Relaxed structures: Pm-3m NiAl(110) on Fd-3m LaRh2(110)

11 cells of NiAl(110) on 3 of LaRh2(110), with [1-13] along [1-1-2]; the film is strained by −1.4% and −1.4% in the plane and +0.9% along its normal. The learned potential PET-MAD placed the film on the substrate, for up to three pairs of terminations. DFT then relaxed up to 6 Å on each side of the interface, with the rest of the substrate held and the rest of the film rigid, and the same atoms of each slab alone.

The interface (66 Al, 30 La, 66 Ni and 60 Rh atoms), relaxed in r2SCAN+rVV10:
222
Lattice="5.3938 7.628 0 -10.7876 7.628 0 0 0 38.4" pbc="T T F"
La -0.009 2.224 7.088
La -8.095 7.329 7.116
La -2.701 7.329 7.116
La 2.693 7.329 7.116
La -5.403 9.852 7.088
La -0.009 9.852 7.088
Rh -6.735 4.763 7.318
Rh -4.037 4.763 7.322
Rh -1.341 4.763 7.318
Rh 1.357 4.763 7.322
Rh -6.735 12.391 7.318
Rh -4.037 12.391 7.322
Rh -2.689 2.838 8.456
Rh -5.39 6.692 8.455
Rh 0.003 6.692 8.455
Rh -8.083 10.466 8.456
Rh -2.689 10.466 8.456
Rh -5.39 14.32 8.455
Rh -1.346 0.952 9.761
Rh -9.438 8.581 9.756
Rh -6.739 8.58 9.761
Rh -4.044 8.581 9.756
Rh -1.346 8.58 9.761
Rh 1.35 8.581 9.756
La 0.002 3.803 9.928
La -8.09 5.726 9.931
La -2.696 5.726 9.931
La 2.697 5.726 9.931
La -5.392 11.431 9.928
La 0.002 11.431 9.928
Rh -2.695 2.835 11.161
Rh -5.391 6.696 11.157
Rh 0.003 6.696 11.157
Rh -8.089 10.463 11.161
Rh -2.695 10.463 11.161
Rh -5.391 14.324 11.157
La 0 1.907 12.531
Rh -6.742 4.768 12.531
Rh -4.045 4.768 12.531
Rh -1.349 4.768 12.531
Rh 1.349 4.768 12.531
La -8.091 7.628 12.531
La -2.697 7.628 12.531
La 2.697 7.628 12.531
La -5.394 9.535 12.531
La 0 9.535 12.531
Rh -6.742 12.396 12.531
Rh -4.045 12.396 12.531
Rh -2.697 2.861 13.88
Rh -5.394 6.674 13.88
Rh 0 6.675 13.88
Rh -8.091 10.489 13.88
Rh -2.697 10.489 13.88
Rh -5.394 14.303 13.88
La -0.011 3.795 15.207
La -8.08 5.742 15.208
La 2.691 5.789 15.239
Rh -9.439 8.582 15.22
Rh -1.349 8.582 15.239
La -5.389 11.376 15.239
Rh -1.364 0.978 15.295
La -2.71 5.738 15.269
Rh -6.727 8.557 15.294
Rh -4.032 8.562 15.27
Rh 1.334 8.604 15.27
La 0.012 11.427 15.269
Rh -0.034 6.704 16.51
Rh -8.096 10.525 16.495
Rh -2.661 10.461 16.51
Rh -5.388 14.265 16.495
Rh -2.751 2.891 16.601
Rh -5.339 6.646 16.601
Rh 1.306 4.817 17.78
Rh -4 12.347 17.783
Rh -1.375 4.829 17.86
Rh -1.319 12.338 17.863
Rh -6.741 12.394 17.882
La 0.038 1.95 17.999
La -8.128 7.585 18.002
La -2.733 7.483 18.147
La 0.041 9.685 18.149
La 2.735 7.419 18.273
La -5.428 9.746 18.272
Rh -4.043 4.769 18.48
Rh 0.028 6.74 19.14
Rh -2.719 10.425 19.141
Rh -8.202 10.553 19.121
Rh -5.285 14.238 19.121
Rh -2.344 2.767 19.195
Rh -5.74 6.773 19.195
Ni -6.01 4.633 20.426
Ni -2.071 4.91 20.42
Al -6.739 12.397 20.503
Al -4.09 3.373 20.953
Al -3.991 6.169 20.953
Ni -9.435 8.584 21.018
Al -0.507 2.743 21.067
Al 0.133 5.417 21.127
Al -7.574 6.798 21.069
Ni -1.636 7.278 21.12
Al 4.525 7.566 21.091
Al 0.63 8.181 21.055
Al -3.318 8.987 21.056
Al -7.214 9.603 21.09
Ni -1.052 9.892 21.12
Al -2.821 11.752 21.125
Ni 2.322 6.424 21.23
Ni -5.01 10.745 21.229
Ni 1.752 3.717 21.255
Ni -5.468 8.064 21.284
Ni 2.78 9.105 21.285
Ni -4.439 13.453 21.254
Al -1.863 5.757 22.98
Al -0.825 11.412 22.98
Ni -0.628 1.318 23.131
Al 1.601 2.303 23.13
Al -2.341 3.035 23.118
Ni -4.041 4.77 23.117
Ni 4.287 6.119 23.084
Al -5.74 6.505 23.117
Al -9.682 7.238 23.13
Ni -3.537 7.522 23.082
Ni -7.453 8.224 23.131
Al -1.344 8.585 23.127
Ni 0.849 9.647 23.081
Ni -6.975 11.051 23.083
Ni -0.111 4.045 23.181
Al 2.083 5.098 23.183
Ni 0.339 6.825 23.181
Al 2.554 7.84 23.21
Al -5.242 9.329 23.21
Ni -3.027 10.345 23.181
Al -4.77 12.071 23.182
Ni -2.576 13.123 23.18
Ni -2.07 4.424 25.114
Ni -6.011 5.117 25.114
Ni -1.598 7.172 25.11
Ni -1.089 9.998 25.11
Al -0.368 2.676 25.186
Al -4.286 3.388 25.154
Ni 1.846 3.716 25.182
Al 0.12 5.457 25.189
Al -3.795 6.153 25.154
Ni 2.322 6.497 25.198
Al -7.713 6.864 25.185
Al 4.535 7.535 25.16
Ni -5.508 7.896 25.186
Al 0.602 8.249 25.177
Ni -9.434 8.585 25.165
Al -3.289 8.92 25.177
Ni 2.821 9.274 25.186
Al -7.223 9.634 25.16
Ni -5.009 10.672 25.198
Al -2.807 11.713 25.189
Al -6.737 12.398 25.167
Ni -4.533 13.454 25.182
Ni -0.608 1.303 27.218
Al 1.599 2.343 27.21
Al -2.324 3.037 27.21
Ni -0.118 4.077 27.218
Ni -4.04 4.77 27.218
Al 2.089 5.117 27.21
Al -1.834 5.811 27.21
Ni 4.296 6.157 27.218
Al -5.757 6.504 27.21
Ni 0.373 6.851 27.218
Al -9.679 7.198 27.21
Ni -3.55 7.544 27.218
Al 2.579 7.891 27.21
Ni -7.473 8.238 27.218
Al -1.343 8.585 27.21
Al -5.266 9.278 27.21
Ni 0.863 9.624 27.218
Ni -3.06 10.318 27.218
Ni -6.982 11.011 27.218
Al -0.853 11.358 27.21
Al -4.776 12.052 27.21
Ni -2.569 13.092 27.218
Ni 1.844 3.73 29.204
Ni -2.079 4.423 29.204
Ni -6.002 5.117 29.204
Ni 2.334 6.504 29.204
Ni -1.589 7.197 29.204
Ni -5.511 7.891 29.204
Ni -9.434 8.584 29.204
Ni 2.824 9.277 29.204
Ni -1.098 9.971 29.204
Ni -5.021 10.664 29.204
Ni -4.531 13.438 29.204
Al -0.363 2.69 29.255
Al -4.286 3.384 29.255
Al 0.127 5.464 29.255
Al -3.795 6.158 29.255
Al -7.718 6.851 29.255
Al 4.541 7.545 29.255
Al 0.618 8.238 29.255
Al -3.305 8.931 29.255
Al -7.228 9.625 29.255
Al -2.815 11.705 29.255
Al -6.737 12.399 29.255
Ni -0.609 1.304 31.194
Ni -0.119 4.077 31.194
Ni -4.041 4.771 31.194
Ni 4.295 6.158 31.194
Ni 0.372 6.851 31.194
Ni -3.551 7.545 31.194
Ni -7.474 8.238 31.194
Ni 0.862 9.625 31.194
Ni -3.061 10.319 31.194
Ni -6.983 11.012 31.194
Ni -2.57 13.092 31.194
Al 1.598 2.345 31.35
Al -2.324 3.039 31.35
Al 2.089 5.119 31.35
Al -1.834 5.812 31.35
Al -5.757 6.506 31.35
Al -9.68 7.199 31.35
Al 2.579 7.893 31.35
Al -1.344 8.586 31.35
Al -5.266 9.28 31.35
Al -0.853 11.36 31.35
Al -4.776 12.054 31.35

The strained slab of Pm-3m NiAl(110) alone (66 Al and 66 Ni atoms), relaxed in r2SCAN+rVV10:
132
Lattice="5.3938 7.628 0 -10.7876 7.628 0 0 0 24" pbc="T T F"
Al -0.363 2.69 6.775
Al -4.286 3.383 6.775
Al 0.127 5.464 6.775
Al -3.796 6.157 6.775
Al -7.718 6.851 6.775
Al 4.54 7.544 6.775
Al 0.617 8.237 6.775
Al -3.305 8.931 6.775
Al -7.228 9.624 6.775
Al -2.815 11.705 6.775
Al -6.738 12.398 6.775
Ni 1.843 3.73 7.004
Ni -2.079 4.423 7.004
Ni -6.002 5.117 7.004
Ni 2.334 6.504 7.004
Ni -1.589 7.197 7.004
Ni -5.512 7.891 7.004
Ni -9.435 8.584 7.004
Ni 2.824 9.277 7.004
Ni -1.099 9.971 7.004
Ni -5.022 10.664 7.004
Ni -4.531 13.438 7.004
Ni -0.608 1.303 8.934
Al 1.598 2.343 8.928
Al -2.325 3.036 8.928
Ni -0.118 4.077 8.934
Ni -4.041 4.77 8.934
Al 2.089 5.117 8.928
Al -1.834 5.81 8.928
Ni 4.295 6.157 8.934
Al -5.757 6.504 8.928
Ni 0.372 6.85 8.934
Al -9.68 7.197 8.928
Ni -3.55 7.544 8.934
Al 2.579 7.891 8.928
Ni -7.473 8.237 8.934
Al -1.344 8.584 8.928
Al -5.267 9.277 8.928
Ni 0.863 9.624 8.934
Ni -3.06 10.318 8.934
Ni -6.983 11.011 8.934
Al -0.853 11.358 8.928
Al -4.776 12.051 8.928
Ni -2.57 13.091 8.934
Al -0.363 2.69 10.972
Al -4.286 3.383 10.972
Ni 1.844 3.73 10.955
Ni -2.079 4.423 10.955
Ni -6.002 5.117 10.955
Al 0.127 5.463 10.972
Al -3.795 6.157 10.972
Ni 2.334 6.504 10.955
Al -7.718 6.85 10.972
Ni -1.589 7.197 10.955
Al 4.54 7.544 10.972
Ni -5.512 7.891 10.955
Al 0.618 8.237 10.972
Ni -9.434 8.584 10.955
Al -3.305 8.931 10.972
Ni 2.824 9.277 10.955
Al -7.228 9.624 10.972
Ni -1.098 9.971 10.955
Ni -5.021 10.664 10.955
Al -2.815 11.704 10.972
Al -6.737 12.398 10.972
Ni -4.531 13.438 10.955
Ni -0.608 1.302 13.018
Al 1.599 2.343 13.01
Al -2.324 3.036 13.01
Ni -0.118 4.076 13.018
Ni -4.04 4.77 13.018
Al 2.089 5.117 13.01
Al -1.834 5.81 13.01
Ni 4.296 6.157 13.018
Al -5.757 6.504 13.01
Ni 0.373 6.85 13.018
Al -9.68 7.197 13.01
Ni -3.55 7.544 13.018
Al 2.579 7.891 13.01
Ni -7.473 8.237 13.018
Al -1.344 8.584 13.01
Al -5.266 9.277 13.01
Ni 0.863 9.624 13.018
Ni -3.06 10.317 13.018
Ni -6.982 11.011 13.018
Al -0.853 11.358 13.01
Al -4.776 12.051 13.01
Ni -2.569 13.091 13.018
Ni 1.844 3.729 15.004
Ni -2.079 4.423 15.004
Ni -6.002 5.116 15.004
Ni 2.334 6.503 15.004
Ni -1.589 7.197 15.004
Ni -5.511 7.89 15.004
Ni -9.434 8.584 15.004
Ni 2.824 9.277 15.004
Ni -1.098 9.97 15.004
Ni -5.021 10.664 15.004
Ni -4.531 13.438 15.004
Al -0.363 2.69 15.055
Al -4.286 3.383 15.055
Al 0.127 5.464 15.055
Al -3.795 6.157 15.055
Al -7.718 6.851 15.055
Al 4.541 7.544 15.055
Al 0.618 8.238 15.055
Al -3.305 8.931 15.055
Al -7.228 9.624 15.055
Al -2.815 11.705 15.055
Al -6.737 12.398 15.055
Ni -0.609 1.303 16.995
Ni -0.119 4.077 16.995
Ni -4.041 4.77 16.995
Ni 4.295 6.157 16.995
Ni 0.372 6.851 16.995
Ni -3.551 7.544 16.995
Ni -7.474 8.238 16.995
Ni 0.862 9.624 16.995
Ni -3.061 10.318 16.995
Ni -6.984 11.011 16.995
Ni -2.57 13.092 16.995
Al 1.598 2.345 17.151
Al -2.325 3.038 17.151
Al 2.089 5.119 17.151
Al -1.834 5.812 17.151
Al -5.757 6.505 17.151
Al -9.68 7.199 17.151
Al 2.579 7.892 17.151
Al -1.344 8.586 17.151
Al -5.267 9.279 17.151
Al -0.854 11.36 17.151
Al -4.776 12.053 17.151

The interface (66 Al, 30 La, 66 Ni and 60 Rh atoms), relaxed in r2SCAN+rVV10:
222
Lattice="5.3938 7.628 0 -10.7876 7.628 0 0 0 38.4" pbc="T T F"
Rh -2.679 3.082 6.768
Rh -8.073 10.71 6.768
Rh -2.679 10.71 6.768
La 0.003 3.451 7.434
La -5.391 11.079 7.434
La 0.003 11.079 7.434
La -8.09 5.859 7.743
La -2.696 5.859 7.743
La 2.698 5.859 7.743
Rh -9.436 8.576 8.009
Rh -6.74 8.571 8.01
Rh -4.042 8.576 8.009
Rh -1.346 8.571 8.01
Rh 1.352 8.576 8.009
Rh 4.048 8.571 8.01
Rh -5.39 6.635 9.14
Rh 0.004 6.635 9.14
Rh -5.39 14.263 9.14
Rh -2.694 2.842 9.284
Rh -8.088 10.47 9.284
Rh -2.694 10.47 9.284
La -0.005 1.975 10.524
Rh -4.059 4.753 10.46
Rh -1.338 4.758 10.46
Rh 1.335 4.753 10.46
La -5.399 9.603 10.524
La -0.005 9.603 10.524
Rh -6.732 12.386 10.46
Rh -4.059 12.381 10.46
Rh -1.338 12.386 10.46
La -8.095 7.601 10.581
La -2.701 7.601 10.581
La 2.693 7.601 10.581
Rh -2.696 2.889 11.922
Rh -5.394 6.656 11.865
Rh 0 6.656 11.865
Rh -8.09 10.517 11.922
Rh -2.696 10.517 11.922
Rh -5.394 14.284 11.865
Rh -1.348 0.954 13.233
La -5.394 3.814 13.233
La 0 3.814 13.233
La -8.091 5.721 13.233
La -2.697 5.721 13.233
La 2.697 5.721 13.233
Rh -9.439 8.582 13.233
Rh -6.742 8.582 13.233
Rh -4.045 8.582 13.233
Rh -1.349 8.582 13.233
Rh 1.348 8.582 13.233
La -5.394 11.442 13.233
Rh -2.713 2.91 14.538
Rh -0.017 6.613 14.582
Rh -5.388 6.653 14.588
Rh -8.089 10.504 14.565
Rh -2.695 10.519 14.574
Rh -5.42 14.289 14.579
La -2.696 7.614 15.84
La 2.705 7.62 15.829
La 0.004 9.499 15.823
La 0.017 1.853 15.939
La -8.084 7.633 15.866
La -5.394 9.486 15.897
Rh -4.044 12.468 15.942
Rh -1.346 4.719 16.002
Rh 1.328 4.721 15.98
Rh -6.755 4.79 15.976
Rh -4.021 4.777 15.993
Rh -6.753 12.383 15.97
Rh -2.636 2.607 17.132
Rh -8.117 10.268 17.178
Rh -2.849 10.425 17.166
Rh -0.039 6.753 17.26
Rh -5.405 14.446 17.326
Rh -5.356 6.859 17.374
La -5.388 3.856 18.422
La 2.553 5.986 18.522
Rh -1.333 8.747 18.499
La -5.435 11.455 18.522
La -8.006 6.14 18.66
La -2.753 6.105 18.668
La -0.194 3.589 18.763
Rh 3.984 8.491 18.94
Rh -3.936 8.639 18.959
Rh -6.625 8.789 18.958
Rh -9.463 8.521 19.145
Rh 1.183 8.316 19.166
Rh -3.097 3.09 19.545
Rh -8.232 11.039 19.585
Rh -2.54 11.108 19.631
Al -0.949 8.373 20.951
Al -5.403 6.406 21.096
Al 2.875 7.807 21.198
Al -4.997 9.103 21.15
Ni -0.3 1.129 21.342
Al -9.401 7.048 21.333
Ni -3.797 4.649 21.445
Ni 0.713 6.678 21.399
Ni -7.187 8.051 21.404
Al -8.895 9.741 21.44
Al -4.308 11.882 21.42
Ni -6.157 13.591 21.411
Al -1.917 2.907 21.549
Ni 0.291 3.95 21.549
Al 2.444 4.966 21.488
Ni -7.579 5.429 21.489
Al -1.483 5.593 21.495
Ni -3.189 7.366 21.476
Ni 1.137 9.544 21.504
Ni -6.58 10.864 21.491
Al -0.642 11.201 21.457
Ni -2.753 9.849 21.622
Ni -5.189 7.719 23.331
Ni -5.678 4.989 23.424
Al -3.468 5.984 23.446
Ni 2.69 6.375 23.422
Al -7.383 6.707 23.449
Ni -1.248 7.066 23.405
Al 4.876 7.384 23.389
Al 0.955 8.067 23.406
Ni 3.154 9.087 23.439
Al -6.899 9.439 23.426
Ni -0.779 9.737 23.407
Ni -4.708 10.452 23.385
Al -2.485 11.514 23.445
Al -6.38 12.24 23.447
Ni -4.187 13.282 23.443
Al -0.022 2.5 23.452
Al -3.967 3.234 23.471
Ni 2.186 3.559 23.494
Ni -1.734 4.262 23.542
Al 0.476 5.334 23.475
Ni -9.104 8.404 23.457
Al -3.001 8.701 23.564
Ni -0.277 1.124 25.474
Al -1.997 2.854 25.501
Ni 0.216 3.914 25.484
Ni -3.72 4.607 25.49
Al 2.431 4.961 25.49
Al -1.496 5.66 25.496
Al -5.429 6.346 25.468
Ni 0.717 6.696 25.485
Al -9.347 7.021 25.492
Ni -3.221 7.359 25.526
Al 2.917 7.724 25.484
Ni -7.144 8.066 25.484
Al -1.011 8.412 25.492
Al -4.945 9.101 25.472
Ni 1.182 9.447 25.476
Al -8.86 9.796 25.501
Ni -2.729 10.151 25.503
Ni -6.659 10.836 25.461
Al -0.525 11.184 25.462
Al -4.448 11.869 25.469
Ni -2.233 12.916 25.474
Ni -6.148 13.621 25.463
Al -0.03 2.519 27.527
Al -3.953 3.213 27.527
Ni 2.176 3.559 27.535
Ni -1.746 4.253 27.535
Ni -5.669 4.946 27.535
Al 0.46 5.293 27.527
Al -3.463 5.986 27.527
Ni 2.667 6.333 27.535
Al -7.385 6.68 27.527
Ni -1.256 7.026 27.535
Al 4.873 7.373 27.527
Ni -5.179 7.72 27.535
Al 0.951 8.067 27.527
Ni -9.101 8.413 27.535
Al -2.972 8.76 27.527
Ni 3.157 9.107 27.535
Al -6.895 9.454 27.527
Ni -0.765 9.8 27.535
Ni -4.688 10.494 27.535
Al -2.482 11.534 27.527
Al -6.405 12.227 27.527
Ni -4.198 13.267 27.535
Ni -0.275 1.132 29.521
Ni 0.215 3.905 29.521
Ni -3.708 4.599 29.521
Ni 0.705 6.679 29.521
Ni -3.217 7.373 29.521
Ni -7.14 8.066 29.521
Ni 1.196 9.453 29.521
Ni -2.727 10.147 29.521
Ni -6.65 10.84 29.521
Ni -2.237 12.92 29.521
Ni -6.16 13.614 29.521
Al -1.992 2.866 29.572
Al 2.421 4.946 29.572
Al -1.501 5.64 29.572
Al -5.424 6.333 29.572
Al -9.347 7.027 29.572
Al 2.912 7.72 29.572
Al -1.011 8.414 29.572
Al -4.934 9.107 29.572
Al -8.856 9.801 29.572
Al -0.521 11.188 29.572
Al -4.443 11.881 29.572
Ni 2.175 3.56 31.512
Ni -1.747 4.253 31.512
Ni -5.67 4.947 31.512
Ni 2.666 6.333 31.512
Ni -1.257 7.027 31.512
Ni -5.18 7.72 31.512
Ni -9.102 8.414 31.512
Ni 3.156 9.107 31.512
Ni -0.767 9.801 31.512
Ni -4.689 10.494 31.512
Ni -4.199 13.268 31.512
Al -0.03 2.521 31.668
Al -3.953 3.214 31.668
Al 0.46 5.295 31.668
Al -3.463 5.988 31.668
Al -7.386 6.682 31.668
Al 4.873 7.375 31.668
Al 0.95 8.069 31.668
Al -2.972 8.762 31.668
Al -6.895 9.455 31.668
Al -2.482 11.536 31.668
Al -6.405 12.229 31.668

The interface (66 Al, 30 La, 66 Ni and 60 Rh atoms), relaxed in r2SCAN+rVV10:
222
Lattice="5.3938 7.628 0 -10.7876 7.628 0 0 0 38.4" pbc="T T F"
Rh -2.691 2.946 6.921
Rh -5.393 6.596 6.922
Rh 0.001 6.596 6.922
Rh -8.085 10.574 6.921
Rh -2.691 10.574 6.921
Rh -5.393 14.224 6.922
La 0 3.615 7.622
La -8.095 5.915 7.622
La -2.702 5.915 7.622
La 2.692 5.915 7.622
La -5.393 11.243 7.622
La 0 11.243 7.622
Rh -9.441 8.581 8.17
Rh -6.747 8.578 8.169
Rh -4.047 8.581 8.17
Rh -1.354 8.578 8.169
Rh 1.347 8.581 8.17
Rh 4.04 8.578 8.169
Rh -2.697 2.909 9.437
Rh -5.392 6.624 9.435
Rh 0.002 6.624 9.435
Rh -8.091 10.537 9.437
Rh -2.697 10.537 9.437
Rh -5.392 14.252 9.435
La -0.005 1.972 10.707
Rh -6.742 4.767 10.711
Rh -4.049 4.764 10.712
Rh -1.348 4.767 10.711
Rh 1.345 4.764 10.712
La -8.094 7.561 10.705
La -2.7 7.561 10.705
La 2.694 7.561 10.705
La -5.399 9.6 10.707
La -0.005 9.6 10.707
Rh -6.742 12.395 10.711
Rh -4.049 12.392 10.712
Rh -2.697 2.861 12.115
Rh -5.394 6.674 12.115
Rh 0 6.675 12.115
Rh -8.091 10.489 12.115
Rh -2.697 10.489 12.115
Rh -5.394 14.303 12.115
Rh -1.348 0.954 13.463
La -5.394 3.814 13.463
La 0 3.814 13.463
La -8.091 5.721 13.463
La -2.697 5.721 13.463
La 2.697 5.721 13.463
Rh -9.439 8.582 13.463
Rh -6.742 8.582 13.463
Rh -4.045 8.582 13.463
Rh -1.349 8.582 13.463
Rh 1.348 8.582 13.463
La -5.394 11.442 13.463
Rh -5.408 6.673 14.809
Rh -2.684 10.49 14.811
Rh -2.685 2.842 14.862
Rh -0.003 6.685 14.854
Rh -8.088 10.479 14.856
Rh -5.405 14.32 14.866
La -8.121 7.67 16.043
La -2.692 7.686 16.004
La -5.402 9.482 16.008
La 0.029 9.495 16.047
La -0.018 1.913 16.088
Rh -6.74 4.767 16.148
Rh -4.043 4.787 16.149
La 2.716 7.621 16.092
Rh -1.36 4.781 16.196
Rh 1.347 4.768 16.204
Rh -6.729 12.382 16.202
Rh -4.046 12.376 16.155
Rh -5.43 6.801 17.473
Rh 0 6.765 17.534
Rh -8.095 10.404 17.538
Rh -2.652 10.362 17.479
Rh -2.739 2.792 17.576
Rh -5.354 14.365 17.588
La -8.156 5.807 18.618
La 0.079 11.366 18.626
La -0.148 3.743 18.701
La 2.829 5.78 18.703
La -2.812 6.091 18.651
La -5.258 11.077 18.657
Rh -6.827 8.502 18.937
Rh -1.345 0.958 18.959
Rh 1.332 8.528 19.007
Rh -9.424 8.638 19.002
Rh -1.266 8.661 18.953
Rh -4.045 8.576 19.103
Al -3.007 2.633 20.737
Al -5.135 14.48 20.679
Ni -0.411 6.48 21.108
Ni -7.75 10.619 21.054
Al 0.814 1.936 21.229
Al 1.81 7.543 21.232
Ni -8.224 7.815 21.198
Al -2.196 8.237 21.172
Al -5.951 8.881 21.174
Ni 0.08 9.302 21.204
Al -1.683 11.005 21.244
Al -6.475 6.104 21.274
Ni -3.385 12.754 21.343
Ni -4.775 4.36 21.354
Al 1.325 4.742 21.39
Ni -4.296 7.068 21.354
Ni 4.014 8.543 21.431
Ni -3.859 10.044 21.369
Ni -0.889 3.668 21.451
Al -2.578 5.343 21.487
Ni 3.535 5.828 21.452
Al -5.584 11.765 21.493
Al -0.158 7.868 23.221
Al -7.994 9.249 23.211
Ni 1.059 3.32 23.341
Al -0.627 5.121 23.331
Ni 1.573 6.163 23.342
Al -8.484 6.498 23.271
Ni -2.353 6.863 23.341
Ni -6.277 7.52 23.286
Ni -10.196 8.18 23.268
Al -4.076 8.554 23.303
Ni 2.043 8.931 23.268
Ni -1.878 9.598 23.282
Ni -5.796 10.249 23.349
Al 0.329 10.614 23.276
Al -7.527 11.989 23.327
Ni -1.38 12.367 23.345
Al -1.135 2.287 23.367
Ni -2.85 3.98 23.392
Al -4.562 5.769 23.354
Al 3.769 7.196 23.375
Al -3.59 11.348 23.354
Ni -5.304 13.129 23.396
Ni -4.809 4.381 25.347
Ni -0.395 6.496 25.326
Ni -8.234 7.865 25.309
Ni 0.08 9.247 25.314
Ni -7.758 10.615 25.321
Ni -3.343 12.732 25.347
Al 0.835 1.95 25.351
Al -3.107 2.641 25.378
Ni -0.892 3.692 25.363
Al 1.317 4.741 25.36
Al -2.598 5.436 25.362
Ni 3.525 5.79 25.365
Al -6.524 6.135 25.357
Ni -4.311 7.168 25.369
Al 1.799 7.533 25.353
Al -2.112 8.223 25.357
Ni 4.014 8.557 25.408
Al -6.041 8.889 25.36
Ni -3.842 9.943 25.37
Al -1.629 10.977 25.358
Al -5.555 11.677 25.364
Al -5.046 14.471 25.379
Al -1.135 2.315 27.398
Ni 1.072 3.355 27.407
Ni -2.851 4.048 27.407
Al -0.644 5.089 27.398
Al -4.567 5.782 27.398
Ni 1.562 6.129 27.407
Al -8.49 6.476 27.398
Ni -2.36 6.822 27.407
Al 3.769 7.169 27.398
Ni -6.283 7.516 27.407
Al -0.154 7.863 27.398
Ni -10.206 8.209 27.407
Al -4.077 8.556 27.398
Ni 2.053 8.903 27.407
Al -8 9.25 27.398
Ni -1.87 9.596 27.407
Ni -5.793 10.29 27.407
Al 0.336 10.636 27.398
Al -3.586 11.33 27.398
Al -7.509 12.023 27.398
Ni -1.38 12.37 27.407
Ni -5.303 13.063 27.407
Al 0.827 1.968 29.444
Al -3.096 2.662 29.444
Ni -0.889 3.701 29.393
Ni -4.812 4.395 29.393
Al 1.317 4.742 29.444
Al -2.606 5.436 29.444
Ni 3.524 5.782 29.393
Al -6.529 6.129 29.444
Ni -0.399 6.475 29.393
Ni -4.322 7.169 29.393
Al 1.807 7.516 29.444
Ni -8.245 7.862 29.393
Al -2.115 8.21 29.444
Ni 4.014 8.556 29.393
Al -6.038 8.903 29.444
Ni 0.091 9.249 29.393
Ni -3.832 9.942 29.393
Ni -7.754 10.636 29.393
Al -1.625 10.983 29.444
Al -5.548 11.677 29.444
Ni -3.341 12.716 29.393
Al -5.057 14.451 29.444
Ni 1.071 3.356 31.383
Ni -2.852 4.049 31.383
Ni 1.561 6.129 31.383
Ni -2.361 6.823 31.383
Ni -6.284 7.516 31.383
Ni -10.207 8.21 31.383
Ni 2.052 8.903 31.383
Ni -1.871 9.597 31.383
Ni -5.794 10.29 31.383
Ni -1.381 12.37 31.383
Ni -5.304 13.064 31.383
Al -1.135 2.317 31.539
Al -0.645 5.09 31.539
Al -4.567 5.784 31.539
Al -8.49 6.477 31.539
Al 3.768 7.171 31.539
Al -0.154 7.864 31.539
Al -4.077 8.558 31.539
Al -8 9.251 31.539
Al 0.336 10.638 31.539
Al -3.587 11.332 31.539
Al -7.509 12.025 31.539
